Relaxed crystal structures

Sc3NiPd2 (P4/mmm), relaxed in r2SCAN:
{"group": "P4/mmm", "cell": {"a": 3.235, "c": 9.816}, "sites": [["Ni", "1a", 0, 0, 0], ["Pd", "2g", 0, 0, 0.3299], ["Sc", "2h", 0.5, 0.5, 0.1562], ["Sc", "1d", 0.5, 0.5, 0.5]]}

TaNiPd2 (I4/mmm), relaxed in r2SCAN:
{"group": "I4/mmm", "cell": {"a": 3.794, "c": 7.888}, "sites": [["Ta", "2a", 0, 0, 0], ["Ni", "2b", 0, 0, 0.5], ["Pd", "4d", 0, 0.5, 0.25]]}

NiPd2Si3 (Pnma), relaxed in r2SCAN:
{"group": "Pnma", "cell": {"a": 5.451, "b": 10.203, "c": 5.954}, "sites": [["Ni", "4c", 0.0107, 0.25, 0.1923], ["Pd", "8d", -0.0003, 0.5887, 0.1894], ["Si", "4c", 0.1793, 0.25, 0.5484], ["Si", "8d", 0.1769, 0.5914, 0.5895]]}

NiPd2Al2Si (P212121), relaxed in r2SCAN:
{"group": "P2_12_12_1", "cell": {"a": 4.791, "b": 4.711, "c": 14.213}, "sites": [["Ni", "4a", 0.1539, 0.1298, 0.0482], ["Pd", "4a", 0.1377, 0.1348, 0.3909], ["Pd", "4a", 0.1453, 0.1758, 0.7109], ["Si", "4a", 0.8479, 0.8817, 0.9492], ["Al", "4a", 0.8494, 0.8143, 0.2844], ["Al", "4a", 0.8479, 0.8555, 0.6096]]}

NiPd2Si3 (Pnma), relaxed in r2SCAN:
{"group": "Pnma", "cell": {"a": 5.437, "b": 3.426, "c": 17.823}, "sites": [["Ni", "4c", 0.008, 0.25, 0.062], ["Pd", "4c", 0.0067, 0.25, 0.4005], ["Pd", "4c", -0.0012, 0.25, 0.7295], ["Si", "4c", 0.1702, 0.25, 0.1868], ["Si", "4c", 0.2051, 0.25, 0.5259], ["Si", "4c", 0.162, 0.25, 0.8641]]}

NiPd2Si3 (Pnma), no spin, relaxed in r2SCAN:
{"group": "Pnma", "cell": {"a": 5.435, "b": 3.427, "c": 17.87}, "sites": [["Pd", "4c", 0.0007, 0.25, 0.0631], ["Ni", "4c", 0.0021, 0.25, 0.399], ["Pd", "4c", 0.0089, 0.25, 0.7298], ["Si", "4c", 0.1806, 0.25, 0.1879], ["Si", "4c", 0.1569, 0.25, 0.5257], ["Si", "4c", 0.2, 0.25, 0.8635]]}

Ni2Pd5Al8 (R-3m), relaxed in r2SCAN:
{"group": "R-3m", "cell": {"a": 4.219, "c": 41.055}, "sites": [["Al", "6c", 0, 0, 0.0551], ["Pd", "6c", 0, 0, 0.1224], ["Al", "6c", 0, 0, 0.1883], ["Pd", "6c", 0, 0, 0.2544], ["Al", "6c", 0, 0, 0.3163], ["Ni", "6c", 0, 0, 0.3745], ["Al", "6c", 0, 0, 0.4348], ["Pd", "3b", 0, 0, 0.5]]}

NiPd2AlSi2 (Pnma), relaxed in r2SCAN:
{"group": "Pnma", "cell": {"a": 5.604, "b": 3.247, "c": 18.475}, "sites": [["Ni", "4c", 0.0046, 0.25, 0.0596], ["Pd", "4c", 0.0177, 0.25, 0.4038], ["Pd", "4c", -0.0141, 0.25, 0.728], ["Al", "4c", 0.1876, 0.25, 0.1846], ["Si", "4c", 0.2067, 0.25, 0.5252], ["Si", "4c", 0.1603, 0.25, 0.8603]]}

NiPd2GeSi2 (Pnma), no spin, relaxed in r2SCAN:
{"group": "Pnma", "cell": {"a": 5.48, "b": 3.475, "c": 18.021}, "sites": [["Ni", "4c", 0.0065, 0.25, 0.0604], ["Pd", "4c", 0.0115, 0.25, 0.4036], ["Pd", "4c", -0.0079, 0.25, 0.7266], ["Ge", "4c", 0.1742, 0.25, 0.1873], ["Si", "4c", 0.2079, 0.25, 0.5267], ["Si", "4c", 0.1665, 0.25, 0.8665]]}

NiPdSi (P4/nmm), relaxed in r2SCAN:
{"group": "P4/nmm", "origin": 1, "cell": {"a": 3.927, "c": 5.34}, "sites": [["Ni", "2a", 0, 0, 0], ["Pd", "2b", 0, 0, 0.5], ["Si", "2c", 0, 0.5, 0.2203]]}

NiPdSi (P4/nmm), relaxed in r2SCAN:
{"group": "P4/nmm", "origin": 1, "cell": {"a": 3.531, "c": 6.046}, "sites": [["Ni", "2a", 0, 0, 0], ["Pd", "2c", 0, 0.5, 0.6347], ["Si", "2c", 0, 0.5, 0.2411]]}

Ni2Pd4AlSi5 (Pmc21), relaxed in r2SCAN:
{"group": "Pmc2_1", "cell": {"a": 3.367, "b": 6.043, "c": 16.446}, "sites": [["Ni", "2a", 0, 0.94, 0.002], ["Ni", "2b", 0.5, 0.557, 0.9974], ["Pd", "2a", 0, 0.9553, 0.338], ["Pd", "2b", 0.5, 0.5611, 0.6581], ["Pd", "2a", 0, 0.9396, 0.6625], ["Pd", "2b", 0.5, 0.5589, 0.3373], ["Si", "2a", 0, 0.3253, 0.0506], ["Si", "2b", 0.5, 0.1698, 0.9465], ["Si", "2a", 0, 0.3277, 0.4031], ["Si", "2b", 0.5, 0.1793, 0.5977], ["Al", "2a", 0, 0.3211, 0.725], ["Si", "2b", 0.5, 0.1852, 0.272]]}

Ni2Pd4GaSi5 (Pmc21), relaxed in r2SCAN:
{"group": "Pmc2_1", "cell": {"a": 3.363, "b": 6.051, "c": 16.498}, "sites": [["Ni", "2a", 0, 0.9395, 0.002], ["Ni", "2b", 0.5, 0.557, 0.9977], ["Pd", "2a", 0, 0.9576, 0.3386], ["Pd", "2b", 0.5, 0.5629, 0.6571], ["Pd", "2a", 0, 0.9397, 0.662], ["Pd", "2b", 0.5, 0.557, 0.3386], ["Si", "2a", 0, 0.3249, 0.0512], ["Si", "2b", 0.5, 0.1691, 0.9467], ["Si", "2a", 0, 0.3272, 0.4034], ["Si", "2b", 0.5, 0.1794, 0.5973], ["Ga", "2a", 0, 0.3219, 0.7267], ["Si", "2b", 0.5, 0.1859, 0.2716]]}

NiPd2GaSi2 (Pnma), relaxed in r2SCAN:
{"group": "Pnma", "cell": {"a": 5.589, "b": 3.26, "c": 18.568}, "sites": [["Ni", "4c", 0.0043, 0.25, 0.0593], ["Pd", "4c", 0.0178, 0.25, 0.4045], ["Pd", "4c", -0.0149, 0.25, 0.7274], ["Ga", "4c", 0.1872, 0.25, 0.1845], ["Si", "4c", 0.2059, 0.25, 0.5245], ["Si", "4c", 0.1617, 0.25, 0.8606]]}

Ni2Pd4GaSi5 (P21), relaxed in r2SCAN:
{"group": "P2_1", "cell": {"a": 9.904, "b": 6.052, "c": 5.566, "beta": 89.95}, "sites": [["Ni", "2a", 0.0701, 0.19, 0.7566], ["Ni", "2a", 0.0742, 0.3007, 0.2551], ["Pd", "2a", 0.4073, 0.1779, 0.7489], ["Pd", "2a", 0.4032, 0.2983, 0.2648], ["Pd", "2a", 0.7706, 0.187, 0.7465], ["Pd", "2a", 0.7722, 0.3085, 0.2542], ["Si", "2a", 0.0723, 0.5476, 0.9333], ["Si", "2a", 0.0696, 0.9464, 0.4329], ["Ga", "2a", 0.4135, 0.5735, 0.9313], ["Si", "2a", 0.4132, 0.9089, 0.4288], ["Si", "2a", 0.766, 0.5753, 0.9311], ["Si", "2a", 0.769, 0.9124, 0.4262]]}

Ni2Pd4GaSi5 (Pmn21), relaxed in r2SCAN:
{"group": "Pmn2_1", "cell": {"a": 3.37, "b": 16.456, "c": 6.057}, "sites": [["Ni", "2a", 0, 0.9269, 0.19], ["Ni", "2a", 0, 0.0778, 0.2962], ["Pd", "2a", 0, 0.2375, 0.1812], ["Pd", "2a", 0, 0.4145, 0.2867], ["Pd", "2a", 0, 0.5853, 0.1812], ["Pd", "2a", 0, 0.7674, 0.3043], ["Si", "2a", 0, 0.9805, 0.5704], ["Si", "2a", 0, 0.1267, 0.9172], ["Ga", "2a", 0, 0.3015, 0.5631], ["Si", "2a", 0, 0.4756, 0.9135], ["Si", "2a", 0, 0.6525, 0.5561], ["Si", "2a", 0, 0.8283, 0.9201]]}
